Relaxed structures from a DFT study of these cases:
- the reaction aniline → C6H6N* + H* (by C-H scission) on bare C54-TiSi2(001)
- the reaction aniline → NHPh* + H* (by N-H scission, with further changes of bonds) on bare C54-TiSi2(001)
- aniline adsorbed on bare C54-TiSi2(001)

They can include metastable forms and reference structures, such as a clean host or a free molecule. Learned potentials proposed many of the starting structures, and made any amorphous part.

A slab (C6H7NSi64Ti32), relaxed in r2SCAN+rVV10 with the first 48 atoms held:
110
Lattice="12.5473 0 0 -1.763 12.492 0 0 0 27.5" pbc="T T F"
Si 4.962 0.254 6
Ti 2.242 0.781 6
Si 12.07 1.307 6
Si 9.447 1.816 6
Ti 6.727 2.342 6
Si 4.008 2.869 6
Si 1.384 3.377 6
Ti 11.212 3.904 6
Si 8.493 4.43 6
Si 5.869 4.939 6
Ti 3.15 5.465 6
Si 0.43 5.992 6
Si 10.354 6.5 6
Ti 7.634 7.027 6
Si 4.915 7.553 6
Si 2.292 8.062 6
Ti -0.428 8.588 6
Si 9.4 9.115 6
Si 6.776 9.623 6
Ti 4.057 10.15 6
Si 1.338 10.676 6
Si -1.286 11.184 6
Ti 8.542 11.711 6
Si 5.822 12.238 6
Ti 0 0 8.127
Si 9.828 0.527 8.127
Si 7.204 1.035 8.127
Ti 4.485 1.562 8.127
Si 1.765 2.088 8.127
Si 11.689 2.596 8.127
Ti 8.97 3.123 8.127
Si 6.25 3.65 8.127
Si 3.627 4.158 8.127
Ti 0.907 4.684 8.127
Si 10.735 5.211 8.127
Si 8.112 5.719 8.127
Ti 5.392 6.246 8.127
Si 2.673 6.773 8.127
Si 0.049 7.281 8.127
Ti 9.877 7.808 8.127
Si 7.158 8.334 8.127
Si 4.534 8.842 8.127
Ti 1.814 9.369 8.127
Si -0.905 9.896 8.127
Si 9.019 10.404 8.127
Ti 6.299 10.93 8.127
Si 3.58 11.457 8.127
Si 0.956 11.965 8.127
Ti 2.721 3.115 10.248
Si 0.128 3.559 10.229
Si 9.747 4.236 10.23
Si 4.467 5.201 10.243
Si 10.814 8.83 10.247
Ti 8.054 9.382 10.226
Si 9.851 11.453 10.223
Ti 6.28 0.005 10.255
Si 3.543 0.574 10.274
Si 0.943 1.008 10.275
Ti 10.756 1.577 10.318
Si 8.072 2.046 10.311
Si 5.445 2.548 10.263
Ti 7.164 4.699 10.337
Si 8.921 6.854 10.292
Si 6.279 7.323 10.258
Ti 3.569 7.831 10.345
Si 0.866 8.341 10.305
Si 5.326 9.946 10.286
Si 2.717 10.463 10.261
Ti 0.026 10.926 10.268
Si 7.227 11.955 10.313
Si 1.838 5.659 10.357
Ti 11.668 6.218 10.386
Si 11.183 3.796 12.027
Si 11.21 0.092 12.278
Ti 5.09 3.909 12.344
Si 5.83 1.325 12.388
Si 3.313 1.96 12.433
Si 7.905 3.247 12.381
Ti 9.296 5.545 12.42
Si 6.602 6.199 12.379
Si 4.085 6.273 12.374
Ti 1.461 7.057 12.416
Si 10.918 7.722 12.41
Ti 5.738 8.626 12.385
Si 3.048 9.388 12.404
Si 0.479 9.594 12.433
Ti 10.292 10.162 12.361
Si 7.607 10.574 12.409
Ti 2.186 11.812 12.393
Si -0.532 12.202 12.38
Ti 8.483 0.682 12.512
Ti 0.589 2.236 12.5
Si 2.329 4.302 12.517
Si 8.416 8.184 12.458
Si 4.929 11.247 12.451
Si -0.665 5.76 13.183
H 10.079 3.01 14.637
N 0.083 2.233 14.744
H -0.047 3.229 14.915
C 10.21 1.988 14.971
C 11.488 1.464 15.137
H 8.098 1.61 15.097
C 9.093 1.179 15.193
H 0.927 1.933 15.222
C 11.647 0.15 15.577
C 7.488 12.346 15.603
H -1.666 12.233 15.699
H 6.62 11.721 15.77
C 8.77 11.846 15.812
H 8.906 10.822 16.137

A slab (C6H7NSi64Ti32), relaxed in r2SCAN+rVV10 with the first 48 atoms held:
110
Lattice="12.5473 0 0 -1.763 12.492 0 0 0 27.5" pbc="T T F"
Si 4.962 0.254 6
Ti 2.242 0.781 6
Si 12.07 1.307 6
Si 9.447 1.816 6
Ti 6.727 2.342 6
Si 4.008 2.869 6
Si 1.384 3.377 6
Ti 11.212 3.904 6
Si 8.493 4.43 6
Si 5.869 4.939 6
Ti 3.15 5.465 6
Si 0.43 5.992 6
Si 10.354 6.5 6
Ti 7.634 7.027 6
Si 4.915 7.553 6
Si 2.292 8.062 6
Ti -0.428 8.588 6
Si 9.4 9.115 6
Si 6.776 9.623 6
Ti 4.057 10.15 6
Si 1.338 10.676 6
Si -1.286 11.184 6
Ti 8.542 11.711 6
Si 5.822 12.238 6
Ti 0 0 8.127
Si 9.828 0.527 8.127
Si 7.204 1.035 8.127
Ti 4.485 1.562 8.127
Si 1.765 2.088 8.127
Si 11.689 2.596 8.127
Ti 8.97 3.123 8.127
Si 6.25 3.65 8.127
Si 3.627 4.158 8.127
Ti 0.907 4.684 8.127
Si 10.735 5.211 8.127
Si 8.112 5.719 8.127
Ti 5.392 6.246 8.127
Si 2.673 6.773 8.127
Si 0.049 7.281 8.127
Ti 9.877 7.808 8.127
Si 7.158 8.334 8.127
Si 4.534 8.842 8.127
Ti 1.814 9.369 8.127
Si -0.905 9.896 8.127
Si 9.019 10.404 8.127
Ti 6.299 10.93 8.127
Si 3.58 11.457 8.127
Si 0.956 11.965 8.127
Si 3.553 0.545 10.246
Si 9.889 4.174 10.245
Si 4.625 5.125 10.223
Si 1.687 5.803 10.228
Ti 11.637 6.257 10.248
Ti 8.082 9.364 10.248
Si 2.746 10.404 10.224
Ti 4.545 12.476 10.227
Si 0.936 1.047 10.29
Ti 10.784 1.543 10.345
Si 8.082 2.044 10.26
Si 5.444 2.511 10.289
Ti 7.201 4.668 10.34
Si 8.912 6.832 10.27
Si 6.293 7.324 10.308
Ti 3.608 7.788 10.319
Si 0.881 8.342 10.267
Si 10.816 8.791 10.274
Si 5.374 9.904 10.318
Ti 0.027 10.937 10.294
Si 9.885 11.403 10.258
Si 7.27 11.909 10.29
Ti 2.695 3.155 10.384
Si -0.026 3.715 10.351
Si 3.206 5.586 12.018
Ti 9.255 5.469 12.343
Si 3.174 9.286 12.286
Ti 2.282 11.694 12.346
Ti 8.616 0.73 12.386
Si 3.409 1.644 12.412
Ti 0.354 2.337 12.411
Si 10.273 3.106 12.379
Si 7.762 3.162 12.383
Ti 5.058 3.807 12.42
Si 6.418 6.109 12.371
Si 11.043 7.41 12.439
Si 8.546 8.092 12.41
Si 0.613 9.585 12.36
Ti 10.439 10.066 12.383
Si 4.977 11.288 12.42
Si -0.462 12.348 12.413
Si 9.527 12.47 12.399
Si 5.929 1.179 12.454
Si -0.541 5.075 12.519
Ti 1.231 7.099 12.5
Ti 5.887 8.682 12.515
Si 7.699 10.576 12.468
Si 2.478 3.634 13.174
H 4.291 6.319 14.645
N 1.736 7.083 14.744
H 1.877 6.085 14.9
C 4.154 7.341 14.977
H 6.263 7.732 15.103
C 2.872 7.857 15.139
H 0.892 7.368 15.231
C 5.266 8.156 15.199
C 2.706 9.17 15.58
C 5.1 9.48 15.607
H 1.706 9.573 15.7
C 3.815 9.973 15.816
H 5.965 10.11 15.775
H 3.673 10.996 16.14

A slab (C6H7NSi64Ti32), relaxed in r2SCAN+rVV10 with the first 48 atoms held:
110
Lattice="12.5473 0 0 -1.763 12.492 0 0 0 27.5" pbc="T T F"
Si 4.962 0.254 6
Ti 2.242 0.781 6
Si 12.07 1.307 6
Si 9.447 1.816 6
Ti 6.727 2.342 6
Si 4.008 2.869 6
Si 1.384 3.377 6
Ti 11.212 3.904 6
Si 8.493 4.43 6
Si 5.869 4.939 6
Ti 3.15 5.465 6
Si 0.43 5.992 6
Si 10.354 6.5 6
Ti 7.634 7.027 6
Si 4.915 7.553 6
Si 2.292 8.062 6
Ti -0.428 8.588 6
Si 9.4 9.115 6
Si 6.776 9.623 6
Ti 4.057 10.15 6
Si 1.338 10.676 6
Si -1.286 11.184 6
Ti 8.542 11.711 6
Si 5.822 12.238 6
Ti 0 0 8.127
Si 9.828 0.527 8.127
Si 7.204 1.035 8.127
Ti 4.485 1.562 8.127
Si 1.765 2.088 8.127
Si 11.689 2.596 8.127
Ti 8.97 3.123 8.127
Si 6.25 3.65 8.127
Si 3.627 4.158 8.127
Ti 0.907 4.684 8.127
Si 10.735 5.211 8.127
Si 8.112 5.719 8.127
Ti 5.392 6.246 8.127
Si 2.673 6.773 8.127
Si 0.049 7.281 8.127
Ti 9.877 7.808 8.127
Si 7.158 8.334 8.127
Si 4.534 8.842 8.127
Ti 1.814 9.369 8.127
Si -0.905 9.896 8.127
Si 9.019 10.404 8.127
Ti 6.299 10.93 8.127
Si 3.58 11.457 8.127
Si 0.956 11.965 8.127
Ti 6.276 0.002 10.246
Ti 2.697 3.122 10.247
Si 9.87 4.2 10.238
Ti -0.873 6.246 10.247
Ti 8.081 9.367 10.245
Si 9.893 11.409 10.235
Si 3.529 0.585 10.287
Si 0.907 1.082 10.284
Ti 10.758 1.56 10.348
Si 8.066 2.049 10.273
Si 5.436 2.54 10.285
Si -0.027 3.684 10.328
Ti 7.18 4.686 10.344
Si 4.483 5.183 10.258
Si 1.859 5.667 10.293
Si 8.929 6.828 10.28
Si 6.297 7.322 10.261
Ti 3.602 7.809 10.345
Si 0.905 8.297 10.263
Si 10.825 8.785 10.277
Si 5.348 9.949 10.291
Si 2.722 10.439 10.26
Ti 0.027 10.93 10.34
Si 7.237 11.922 10.308
Si 10.254 3.119 12.331
Si 9.452 12.466 12.329
Ti 8.562 0.728 12.432
Si 7.743 3.186 12.395
Ti 5.07 3.878 12.377
Ti 9.319 5.511 12.373
Si 6.645 6.213 12.394
Si 4.134 6.287 12.394
Ti 1.435 6.975 12.389
Si 11.206 7.457 12.445
Ti 5.763 8.646 12.388
Si 3.079 9.338 12.397
Si 0.567 9.419 12.395
Ti 10.425 10.094 12.372
Ti 2.151 11.753 12.383
Si -0.56 12.397 12.39
Si 5.805 1.185 12.459
Si 3.201 1.947 12.455
Ti 0.415 2.388 12.502
Si 2.318 4.317 12.467
Si -0.504 5.108 12.496
Si 8.53 8.172 12.456
Si 7.691 10.529 12.483
Si 4.886 11.315 12.477
N 0.217 2.364 14.813
H 0.991 1.78 15.116
H 0.406 3.325 15.083
C 11.5 1.897 15.285
H 10.336 12.327 15.316
C 11.274 0.53 15.422
H 10.643 3.864 15.384
C 10.454 2.799 15.464
C 9.981 0.062 15.636
C 8.914 0.955 15.729
C 9.166 2.325 15.68
H 8.041 11.488 15.706
H 8.35 3.03 15.785
H 7.906 0.588 15.881

A slab (C6H7NSi64Ti32), relaxed in r2SCAN+rVV10 with the first 48 atoms held:
110
Lattice="12.5473 0 0 -1.763 12.492 0 0 0 27.5" pbc="T T F"
Si 4.962 0.254 6
Ti 2.242 0.781 6
Si 12.07 1.307 6
Si 9.447 1.816 6
Ti 6.727 2.342 6
Si 4.008 2.869 6
Si 1.384 3.377 6
Ti 11.212 3.904 6
Si 8.493 4.43 6
Si 5.869 4.939 6
Ti 3.15 5.465 6
Si 0.43 5.992 6
Si 10.354 6.5 6
Ti 7.634 7.027 6
Si 4.915 7.553 6
Si 2.292 8.062 6
Ti -0.428 8.588 6
Si 9.4 9.115 6
Si 6.776 9.623 6
Ti 4.057 10.15 6
Si 1.338 10.676 6
Si -1.286 11.184 6
Ti 8.542 11.711 6
Si 5.822 12.238 6
Ti 0 0 8.127
Si 9.828 0.527 8.127
Si 7.204 1.035 8.127
Ti 4.485 1.562 8.127
Si 1.765 2.088 8.127
Si 11.689 2.596 8.127
Ti 8.97 3.123 8.127
Si 6.25 3.65 8.127
Si 3.627 4.158 8.127
Ti 0.907 4.684 8.127
Si 10.735 5.211 8.127
Si 8.112 5.719 8.127
Ti 5.392 6.246 8.127
Si 2.673 6.773 8.127
Si 0.049 7.281 8.127
Ti 9.877 7.808 8.127
Si 7.158 8.334 8.127
Si 4.534 8.842 8.127
Ti 1.814 9.369 8.127
Si -0.905 9.896 8.127
Si 9.019 10.404 8.127
Ti 6.299 10.93 8.127
Si 3.58 11.457 8.127
Si 0.956 11.965 8.127
Ti 6.271 0.003 10.247
Si 9.86 4.212 10.231
Ti -0.877 6.245 10.245
Ti 8.079 9.371 10.245
Si 9.899 11.398 10.227
Si 3.531 0.581 10.292
Si 0.909 1.072 10.287
Ti 10.758 1.563 10.34
Si 8.068 2.051 10.279
Si 5.436 2.542 10.293
Ti 2.697 3.121 10.25
Si -0.033 3.688 10.321
Ti 7.174 4.69 10.338
Si 4.478 5.18 10.26
Si 1.856 5.665 10.292
Si 8.926 6.83 10.279
Si 6.293 7.324 10.261
Si 0.906 8.299 10.263
Si 10.824 8.784 10.279
Si 5.346 9.952 10.287
Si 2.725 10.443 10.262
Ti 0.03 10.93 10.337
Si 7.237 11.921 10.319
Ti 3.6 7.81 10.35
Si 10.226 3.123 12.309
Si 9.477 12.472 12.301
Si 7.716 3.191 12.393
Ti 5.048 3.874 12.385
Ti 9.317 5.515 12.373
Si 6.649 6.216 12.395
Si 4.135 6.287 12.396
Ti 1.433 6.975 12.385
Si 8.519 8.17 12.45
Ti 5.761 8.649 12.384
Si 3.059 9.331 12.397
Si 0.552 9.417 12.394
Ti 10.422 10.089 12.376
Ti 2.172 11.757 12.393
Si -0.535 12.39 12.401
Ti 8.621 0.754 12.456
Si 5.853 1.188 12.472
Si 3.148 1.947 12.47
Ti 0.367 2.375 12.49
Si 2.277 4.304 12.474
Si -0.497 5.083 12.478
Si 11.222 7.442 12.453
Si 7.701 10.523 12.494
Si 4.944 11.318 12.464
N -0.075 2.234 14.775
H 10.993 0.004 14.94
H 0.458 1.412 15.046
C 10.435 0.917 15.111
C 11.102 2.146 15.177
H 0.38 3.055 15.163
C 9.056 0.862 15.333
H 6.786 12.394 15.305
C 10.404 3.29 15.55
H 10.926 4.239 15.613
C 8.351 2.022 15.652
H 7.281 1.976 15.807
C 9.035 3.225 15.792
H 8.5 4.126 16.068

A slab (C6H7NSi64Ti32), relaxed in r2SCAN+rVV10 with the first 48 atoms held:
110
Lattice="12.5473 0 0 -1.763 12.492 0 0 0 27.5" pbc="T T F"
Si 4.962 0.254 6
Ti 2.242 0.781 6
Si 12.07 1.307 6
Si 9.447 1.816 6
Ti 6.727 2.342 6
Si 4.008 2.869 6
Si 1.384 3.377 6
Ti 11.212 3.904 6
Si 8.493 4.43 6
Si 5.869 4.939 6
Ti 3.15 5.465 6
Si 0.43 5.992 6
Si 10.354 6.5 6
Ti 7.634 7.027 6
Si 4.915 7.553 6
Si 2.292 8.062 6
Ti -0.428 8.588 6
Si 9.4 9.115 6
Si 6.776 9.623 6
Ti 4.057 10.15 6
Si 1.338 10.676 6
Si -1.286 11.184 6
Ti 8.542 11.711 6
Si 5.822 12.238 6
Ti 0 0 8.127
Si 9.828 0.527 8.127
Si 7.204 1.035 8.127
Ti 4.485 1.562 8.127
Si 1.765 2.088 8.127
Si 11.689 2.596 8.127
Ti 8.97 3.123 8.127
Si 6.25 3.65 8.127
Si 3.627 4.158 8.127
Ti 0.907 4.684 8.127
Si 10.735 5.211 8.127
Si 8.112 5.719 8.127
Ti 5.392 6.246 8.127
Si 2.673 6.773 8.127
Si 0.049 7.281 8.127
Ti 9.877 7.808 8.127
Si 7.158 8.334 8.127
Si 4.534 8.842 8.127
Ti 1.814 9.369 8.127
Si -0.905 9.896 8.127
Si 9.019 10.404 8.127
Ti 6.299 10.93 8.127
Si 3.58 11.457 8.127
Si 0.956 11.965 8.127
Si 0.887 1.089 10.233
Ti 2.704 3.125 10.241
Ti 11.656 6.246 10.247
Si 0.921 8.278 10.228
Ti 8.088 9.371 10.25
Ti 4.51 12.489 10.248
Si 3.548 0.565 10.318
Ti 10.753 1.564 10.338
Si 8.06 2.051 10.26
Si 5.435 2.541 10.293
Si -0.043 3.708 10.274
Si 9.877 4.194 10.265
Ti 7.182 4.683 10.348
Si 4.488 5.17 10.26
Si 1.855 5.663 10.278
Si 8.926 6.827 10.294
Si 6.302 7.313 10.26
Ti 3.607 7.805 10.339
Si 10.813 8.807 10.331
Si 5.346 9.951 10.287
Si 2.723 10.439 10.282
Ti 0.024 10.933 10.342
Si 9.875 11.415 10.281
Si 7.253 11.909 10.288
Si 1.32 0.034 12.324
Si 0.524 9.361 12.301
Si 11.337 0.101 12.386
Ti 8.623 0.737 12.386
Ti 0.361 2.405 12.372
Si 10.215 3.07 12.401
Si 7.704 3.15 12.395
Ti 5.017 3.85 12.387
Si 2.263 4.323 12.449
Si -0.428 5.028 12.438
Ti 9.344 5.515 12.386
Si 6.653 6.211 12.397
Si 4.141 6.285 12.39
Ti 1.463 6.973 12.373
Ti 5.725 8.62 12.383
Si 3.043 9.281 12.404
Si 5.858 1.167 12.477
Si 3.092 1.971 12.48
Si 11.287 7.373 12.506
Si 8.489 8.194 12.48
Ti 10.396 10.124 12.495
Si 7.606 10.55 12.46
Si 4.961 11.299 12.46
Ti 2.183 11.742 12.454
N 10.775 10.202 14.787
H 10.91 9.221 15.022
H 0.785 9.459 14.989
C 0.619 10.513 15.174
H 9.89 10.508 15.18
C -0.679 11.019 15.217
H 2.714 10.964 15.352
C 1.707 11.367 15.378
H 12.408 0.248 15.603
C -0.89 12.352 15.559
C 3.257 0.222 15.668
C 1.956 0.7 15.792
H 4.101 0.884 15.814
H 1.783 1.74 16.039

A slab (C6H7NSi64Ti32), relaxed in r2SCAN+rVV10 with the first 48 atoms held:
110
Lattice="12.5473 0 0 -1.763 12.492 0 0 0 27.5" pbc="T T F"
Si 4.962 0.254 6
Ti 2.242 0.781 6
Si 12.07 1.307 6
Si 9.447 1.816 6
Ti 6.727 2.342 6
Si 4.008 2.869 6
Si 1.384 3.377 6
Ti 11.212 3.904 6
Si 8.493 4.43 6
Si 5.869 4.939 6
Ti 3.15 5.465 6
Si 0.43 5.992 6
Si 10.354 6.5 6
Ti 7.634 7.027 6
Si 4.915 7.553 6
Si 2.292 8.062 6
Ti -0.428 8.588 6
Si 9.4 9.115 6
Si 6.776 9.623 6
Ti 4.057 10.15 6
Si 1.338 10.676 6
Si -1.286 11.184 6
Ti 8.542 11.711 6
Si 5.822 12.238 6
Ti 0 0 8.127
Si 9.828 0.527 8.127
Si 7.204 1.035 8.127
Ti 4.485 1.562 8.127
Si 1.765 2.088 8.127
Si 11.689 2.596 8.127
Ti 8.97 3.123 8.127
Si 6.25 3.65 8.127
Si 3.627 4.158 8.127
Ti 0.907 4.684 8.127
Si 10.735 5.211 8.127
Si 8.112 5.719 8.127
Ti 5.392 6.246 8.127
Si 2.673 6.773 8.127
Si 0.049 7.281 8.127
Ti 9.877 7.808 8.127
Si 7.158 8.334 8.127
Si 4.534 8.842 8.127
Ti 1.814 9.369 8.127
Si -0.905 9.896 8.127
Si 9.019 10.404 8.127
Ti 6.299 10.93 8.127
Si 3.58 11.457 8.127
Si 0.956 11.965 8.127
Ti 2.688 3.113 10.239
Ti -0.867 6.251 10.24
Ti 8.089 9.369 10.238
Ti 4.509 12.489 10.232
Si 3.534 0.573 10.285
Si 0.902 1.059 10.252
Ti 10.74 1.566 10.345
Si 8.028 2.118 10.289
Si 5.424 2.569 10.303
Si -0.052 3.698 10.278
Si 9.883 4.203 10.283
Si 4.469 5.169 10.272
Si 1.856 5.659 10.281
Si 8.943 6.794 10.3
Si 6.329 7.262 10.287
Ti 3.616 7.801 10.338
Si 0.915 8.31 10.253
Si 10.826 8.8 10.279
Si 5.356 9.94 10.283
Si 2.724 10.442 10.256
Ti 0.029 10.929 10.325
Si 9.881 11.412 10.254
Si 7.243 11.921 10.289
Ti 7.177 4.697 10.415
Si 11.278 0.03 12.369
Ti 8.61 0.768 12.372
Si 5.932 1.203 12.414
Si 3.029 1.875 12.447
Ti 0.316 2.356 12.37
Si 10.119 3.045 12.403
Si 2.176 4.305 12.434
Si -0.342 5.018 12.408
Si 4.243 6.34 12.381
Ti 1.494 6.998 12.367
Si 11.309 7.527 12.413
Si 8.445 8.115 12.407
Ti 5.765 8.617 12.372
Si 3.085 9.324 12.371
Si 0.559 9.426 12.375
Ti 10.395 10.088 12.392
Si 4.994 11.291 12.439
Ti 2.211 11.77 12.387
Si -0.496 12.433 12.374
Ti 4.843 3.806 12.479
Ti 9.531 5.549 12.487
Si 7.626 10.558 12.453
Si 7.628 3.245 12.563
Si 6.759 6.163 12.613
C 7.048 3.945 14.442
C 7.216 5.463 14.435
N 5.599 3.647 14.54
C 8.611 5.867 14.743
H 5.453 2.681 14.824
H 8.826 6.926 14.826
H 6.505 5.944 15.132
H 5.164 4.242 15.245
C 9.552 4.963 15.185
C 7.918 3.194 15.34
H 10.551 5.318 15.415
C 9.185 3.631 15.567
H 7.592 2.214 15.681
H 9.91 3.008 16.077

A slab (C6H7NSi64Ti32), relaxed in r2SCAN+rVV10 with the first 48 atoms held:
110
Lattice="12.5473 0 0 -1.763 12.492 0 0 0 27.5" pbc="T T F"
Si 4.962 0.254 6
Ti 2.242 0.781 6
Si 12.07 1.307 6
Si 9.447 1.816 6
Ti 6.727 2.342 6
Si 4.008 2.869 6
Si 1.384 3.377 6
Ti 11.212 3.904 6
Si 8.493 4.43 6
Si 5.869 4.939 6
Ti 3.15 5.465 6
Si 0.43 5.992 6
Si 10.354 6.5 6
Ti 7.634 7.027 6
Si 4.915 7.553 6
Si 2.292 8.062 6
Ti -0.428 8.588 6
Si 9.4 9.115 6
Si 6.776 9.623 6
Ti 4.057 10.15 6
Si 1.338 10.676 6
Si -1.286 11.184 6
Ti 8.542 11.711 6
Si 5.822 12.238 6
Ti 0 0 8.127
Si 9.828 0.527 8.127
Si 7.204 1.035 8.127
Ti 4.485 1.562 8.127
Si 1.765 2.088 8.127
Si 11.689 2.596 8.127
Ti 8.97 3.123 8.127
Si 6.25 3.65 8.127
Si 3.627 4.158 8.127
Ti 0.907 4.684 8.127
Si 10.735 5.211 8.127
Si 8.112 5.719 8.127
Ti 5.392 6.246 8.127
Si 2.673 6.773 8.127
Si 0.049 7.281 8.127
Ti 9.877 7.808 8.127
Si 7.158 8.334 8.127
Si 4.534 8.842 8.127
Ti 1.814 9.369 8.127
Si -0.905 9.896 8.127
Si 9.019 10.404 8.127
Ti 6.299 10.93 8.127
Si 3.58 11.457 8.127
Si 0.956 11.965 8.127
Ti 2.68 3.133 10.236
Ti -0.879 6.249 10.245
Si 6.305 7.318 10.216
Ti 8.108 9.366 10.237
Si 5.367 9.908 10.246
Si 3.528 0.593 10.312
Si 0.902 1.067 10.264
Si 8.045 2.058 10.27
Si 5.421 2.587 10.282
Si -0.047 3.706 10.294
Si 9.894 4.202 10.276
Si 4.482 5.187 10.273
Si 1.854 5.676 10.283
Si 8.939 6.807 10.306
Ti 3.606 7.802 10.332
Si 0.905 8.301 10.26
Si 10.836 8.795 10.29
Si 2.728 10.427 10.263
Ti 0.028 10.93 10.334
Si 9.884 11.418 10.257
Si 7.243 11.904 10.278
Ti 4.506 12.484 10.285
Ti 10.739 1.563 10.353
Ti 7.194 4.665 10.385
Si 6.685 6.237 12.28
Si 5.153 11.136 12.341
Si 11.342 0.058 12.38
Ti 8.61 0.747 12.356
Si 5.824 1.249 12.433
Ti 0.381 2.391 12.392
Si 10.156 3.047 12.391
Si 2.265 4.363 12.43
Si 4.145 6.344 12.385
Ti 1.455 6.992 12.391
Si 8.52 8.183 12.443
Ti 5.791 8.606 12.375
Si 3.093 9.3 12.394
Si 0.558 9.431 12.383
Ti 10.406 10.102 12.395
Ti 2.256 11.747 12.395
Si -0.434 12.461 12.393
Si 3.145 2.025 12.479
Ti 5.019 3.885 12.457
Si -0.447 5.044 12.454
Ti 9.387 5.538 12.459
Si 11.27 7.448 12.457
Si 7.691 10.563 12.456
Si 7.651 3.17 12.563
H 5.195 0.282 13.609
N 6.744 3.741 14.1
H 9.316 4.351 14.629
H 6.495 2.962 14.707
C 7.229 4.857 14.856
C 8.608 5.113 14.958
H 5.274 5.546 15.394
C 6.339 5.741 15.465
C 9.073 6.273 15.58
H 10.139 6.454 15.637
C 6.809 6.886 16.098
C 8.169 7.173 16.131
H 6.1 7.571 16.55
H 8.523 8.084 16.597

A slab (C6H7NSi64Ti32), relaxed in r2SCAN+rVV10 with the first 48 atoms held:
110
Lattice="12.5473 0 0 -1.763 12.492 0 0 0 27.5" pbc="T T F"
Si 4.962 0.254 6
Ti 2.242 0.781 6
Si 12.07 1.307 6
Si 9.447 1.816 6
Ti 6.727 2.342 6
Si 4.008 2.869 6
Si 1.384 3.377 6
Ti 11.212 3.904 6
Si 8.493 4.43 6
Si 5.869 4.939 6
Ti 3.15 5.465 6
Si 0.43 5.992 6
Si 10.354 6.5 6
Ti 7.634 7.027 6
Si 4.915 7.553 6
Si 2.292 8.062 6
Ti -0.428 8.588 6
Si 9.4 9.115 6
Si 6.776 9.623 6
Ti 4.057 10.15 6
Si 1.338 10.676 6
Si -1.286 11.184 6
Ti 8.542 11.711 6
Si 5.822 12.238 6
Ti 0 0 8.127
Si 9.828 0.527 8.127
Si 7.204 1.035 8.127
Ti 4.485 1.562 8.127
Si 1.765 2.088 8.127
Si 11.689 2.596 8.127
Ti 8.97 3.123 8.127
Si 6.25 3.65 8.127
Si 3.627 4.158 8.127
Ti 0.907 4.684 8.127
Si 10.735 5.211 8.127
Si 8.112 5.719 8.127
Ti 5.392 6.246 8.127
Si 2.673 6.773 8.127
Si 0.049 7.281 8.127
Ti 9.877 7.808 8.127
Si 7.158 8.334 8.127
Si 4.534 8.842 8.127
Ti 1.814 9.369 8.127
Si -0.905 9.896 8.127
Si 9.019 10.404 8.127
Ti 6.299 10.93 8.127
Si 3.58 11.457 8.127
Si 0.956 11.965 8.127
Si 3.708 0.439 10.23
Si 0.779 1.134 10.227
Si 1.842 5.729 10.219
Ti 11.658 6.248 10.237
Ti 3.635 7.801 10.23
Si 0.878 8.333 10.249
Si 7.243 11.966 10.234
Ti 10.735 1.566 10.256
Si 8.013 2.106 10.255
Si 5.345 2.645 10.328
Ti 2.695 3.112 10.32
Si -0.031 3.69 10.292
Si 9.905 4.128 10.28
Ti 7.167 4.685 10.296
Si 4.458 5.23 10.315
Si 8.952 6.731 10.268
Si 6.355 7.262 10.279
Si 10.836 8.818 10.31
Ti 8.126 9.35 10.337
Si 5.4 9.883 10.269
Si 2.771 10.329 10.288
Si 9.871 11.499 10.35
Ti 4.535 12.47 10.291
Ti 0.028 10.948 10.38
Si 2.248 0.872 12.014
Si 5.898 1.386 12.33
Si 2.184 4.568 12.263
Ti 8.513 0.79 12.355
Si 10.263 2.812 12.402
Si 7.753 3.316 12.384
Si -0.408 5.023 12.384
Ti 9.453 5.39 12.419
Si 6.692 6.084 12.423
Si 4.072 6.586 12.404
Ti 1.404 6.996 12.382
Si 11.243 7.487 12.448
Si 8.655 7.837 12.406
Ti 5.916 8.605 12.399
Si 3.239 9.004 12.447
Si 0.748 9.437 12.411
Ti 10.258 10.094 12.421
Si 7.636 10.891 12.352
Si 5.101 11.087 12.378
Ti 2.376 11.623 12.413
Si 11.296 0.332 12.469
Ti 0.37 2.503 12.554
Ti 4.981 4.007 12.58
Si -0.2 11.399 13.178
H 4.883 0.74 13.389
H 4.496 2.478 14.447
N 4.206 3.453 14.366
H 2.412 1.482 14.711
C 2.026 2.479 14.89
C 2.926 3.58 14.857
C 0.684 2.653 15.239
H 0.032 1.785 15.294
C 2.432 4.824 15.3
H 3.123 5.658 15.349
C 0.208 3.917 15.602
C 1.103 4.981 15.673
H 11.714 4.051 15.866
H 0.757 5.952 16.01
